Relaxed surfaces of AsMnCo (F-43m)

Miller indices refer to the conventional cell with roughly a = 5.6 Å. A slab's termination, or an adsorbate's site, needn't be the most stable one. Unless it was free, the lattice is the bulk crystal's, which may come from another functional.

A (111) slab (4 As, 4 Co and 4 Mn atoms, net moment 13.3 μB), relaxed in r2SCAN with the first 6 atoms held:
12
Lattice="3.9174 0 0 -1.9587 3.3926 0 0 0 25.475" pbc="T T F"
Mn 1.959 1.131 10.339
Co 0 0 11.138
As 0 2.262 11.938
Mn 0 0 13.537
Co 0 2.262 14.337
As 1.959 1.131 15.136
Mn 0 2.262 7.14
Co 1.959 1.131 8.008
As 0 0 8.679
Mn 0 2.262 16.76
Co 1.959 1.131 17.521
As 0 0 18.116

A (110) slab (6 As, 6 Co and 6 Mn atoms, net moment 18.2 μB), relaxed in r2SCAN:
18
Lattice="3.9174 0 0 0 5.5401 0 0 0 24.0736" pbc="T T F"
Mn 0 2.862 7.058
As 0 5.528 7.094
Co 1.959 1.316 7.204
As 1.959 2.782 9.071
Co 0 4.158 9.131
Mn 1.959 5.53 9.09
Co 1.959 1.379 11.055
Mn 0 2.761 11.055
As 0 5.539 11.071
As 1.959 2.769 13.002
Co 0 4.149 13.019
Mn 1.959 5.531 13.019
Co 1.959 1.388 14.943
As 0 0.012 15.003
Mn 0 2.76 14.984
Co 0 4.086 16.869
Mn 1.959 0.092 17.016
As 1.959 2.758 16.98

A (331) slab (9 As, 9 Co and 9 Mn atoms, net moment 28.4 μB), relaxed in r2SCAN with the first 9 atoms held:
27
Lattice="3.9174 0 0 1.9587 8.5379 0 0 0 25.0834" pbc="T T F"
Mn 3.917 3.595 10.953
Co 1.959 2.247 11.271
As 3.917 0.899 11.588
Mn 1.959 6.74 12.224
Co 3.917 5.392 12.542
As 1.959 4.044 12.859
Mn 1.959 1.348 13.495
Co 0 0 13.813
As 3.917 7.19 14.13
Mn 3.917 2.695 7.195
Co 1.959 1.329 7.551
As 1.959 8.508 7.74
Mn 1.959 5.914 8.247
Co 3.917 4.479 8.767
As 1.959 3.215 9.007
Mn 1.959 0.446 9.681
Co 1.959 7.64 10.015
As 3.917 6.291 10.28
Mn 3.917 4.525 14.806
Co 1.959 3.158 15.039
As 3.917 1.819 15.408
Mn 1.959 7.61 16.045
Co 3.917 6.302 16.408
As 1.959 4.919 16.701
Mn 1.959 2.371 17.342
Co 3.917 0.834 17.535
As 3.917 8.276 17.839

A (100) slab (4 As, 4 Co and 4 Mn atoms, net moment 14.5 μB), relaxed in r2SCAN with the first 6 atoms held:
12
Lattice="3.9174 0 0 0 3.9174 0 0 0 23.9752" pbc="T T F"
Co 1.959 0 9.91
As 0 0 11.295
Mn 1.959 1.959 11.295
Co 0 1.959 12.68
Mn 0 0 14.065
As 1.959 1.959 14.065
Co 0 1.959 7.144
Mn 0 0 8.471
As 1.959 1.959 8.461
Co 1.959 0 15.418
As 0 0 16.831
Mn 1.959 1.959 16.922
